Relaxed structures: GaAs0.9375P0.0625/Al0.9375Ga0.0625As0.375P0.625 on GaAs(110)

Each layer is strained to the substrate's lattice, and an alloy is one quasirandom cell.

A superlattice of the two layers (Al30As42Ga34P22), relaxed in r2SCAN:
128
Lattice="7.9917 0 0 0 11.302 0 0 0 31.4058" pbc="T T T"
Ga 3.999 0.02 0.954
As 2.005 4.251 0.974
As 5.987 4.254 0.955
Ga 3.998 5.694 0.959
Ga 7.99 5.685 0.958
As 2.005 9.882 0.97
As 5.988 9.878 0.987
Ga 7.989 11.294 0.992
As 4.005 1.411 2.967
As 7.983 1.41 2.983
Ga 1.998 2.825 2.978
Ga 5.994 2.843 2.96
As 4.005 7.088 2.976
As 7.983 7.088 2.972
Ga 2.001 8.489 2.98
Ga 5.991 8.528 3.033
As 1.998 4.246 4.966
As 5.994 4.247 4.962
Ga 0 5.661 4.957
Ga 3.996 5.659 4.959
As 1.997 9.907 4.966
P 5.994 9.902 4.975
Ga 4.043 11.276 4.958
Ga 7.944 11.278 4.969
As 4.004 1.414 6.943
As 4.003 7.085 6.945
As 7.984 7.086 6.943
Ga 5.993 8.52 6.915
As 7.984 1.415 6.951
Ga 1.998 2.823 6.953
Ga 5.994 2.837 6.961
Ga 1.998 8.486 6.952
Ga 3.998 0.009 8.941
Ga 7.989 0.009 8.946
Ga 4.001 5.674 8.949
Ga 7.986 5.673 8.944
As 1.998 9.901 8.946
As 5.993 9.899 8.946
As 1.998 4.248 8.955
As 5.993 4.252 8.956
As 4.003 1.409 10.943
As 7.984 1.41 10.945
As 4.003 7.091 10.948
As 7.985 7.093 10.938
Ga 1.998 8.493 10.945
Ga 1.998 2.82 10.957
Ga 5.993 2.832 10.95
Ga 5.994 8.526 10.981
As 1.997 4.25 12.94
As 5.995 4.251 12.944
Ga 0 5.663 12.916
Ga 3.996 5.66 12.928
As 1.997 9.905 12.941
P 5.994 9.902 12.928
Ga 4.043 11.282 12.931
Ga 7.945 11.286 12.933
As 4.005 1.436 14.912
As 7.983 1.434 14.919
As 4.006 7.058 14.928
As 7.981 7.058 14.913
Ga 1.999 8.462 14.915
Ga 5.993 8.504 14.858
Ga 2 2.857 14.953
Ga 5.992 2.872 14.97
Al 3.997 0.008 16.887
P 2.005 4.26 16.895
P 5.987 4.261 16.912
Al 3.999 5.62 16.926
Al 7.988 5.586 16.882
As 2.005 9.884 16.905
As 5.987 9.884 16.883
Al 7.991 11.296 16.888
Al 1.999 2.884 18.845
As 0.001 1.441 18.85
As 3.994 1.441 18.866
Al 5.992 2.88 18.853
As 0.001 7.044 18.855
P 3.995 7.039 18.854
Al 2.045 8.434 18.88
Al 5.947 8.433 18.865
P 2.012 4.267 20.785
P 5.979 4.269 20.789
Al 0.001 5.591 20.822
Al 3.995 5.635 20.78
P 2.013 9.863 20.783
P 5.979 9.863 20.775
Al 0.001 11.204 20.768
Al 3.995 11.251 20.823
As -0.001 1.439 22.681
P 3.996 1.438 22.69
Al 2.045 2.841 22.695
Al 5.946 2.842 22.696
P 3.998 7.044 22.696
P 7.989 7.042 22.697
Ga 1.999 8.399 22.669
Al 5.992 8.4 22.661
Al 3.997 0.028 24.595
P 2.012 4.265 24.618
P 5.98 4.266 24.617
Al 0.001 5.606 24.596
Al 3.995 5.648 24.634
As 2.012 9.872 24.635
As 5.979 9.868 24.627
Al 7.99 11.285 24.636
As 0 1.441 26.595
As 3.995 1.44 26.595
Al 2 2.889 26.572
Al 5.991 2.889 26.57
As 0 7.041 26.593
P 3.996 7.038 26.585
Al 2.047 8.432 26.617
Al 5.944 8.437 26.62
P 2.013 4.266 28.513
P 5.979 4.267 28.511
Al 3.994 5.635 28.513
P 2.014 9.863 28.514
P 5.978 9.863 28.526
Al 0.001 11.194 28.507
Al 0.002 5.59 28.568
Al 3.995 11.243 28.554
As 0.001 1.417 30.417
P 3.996 1.41 30.424
Al 2.047 2.802 30.391
Al 5.945 2.798 30.382
P 0 7.065 30.432
P 3.996 7.066 30.418
Ga 1.999 8.413 30.406
Al 5.992 8.411 30.416
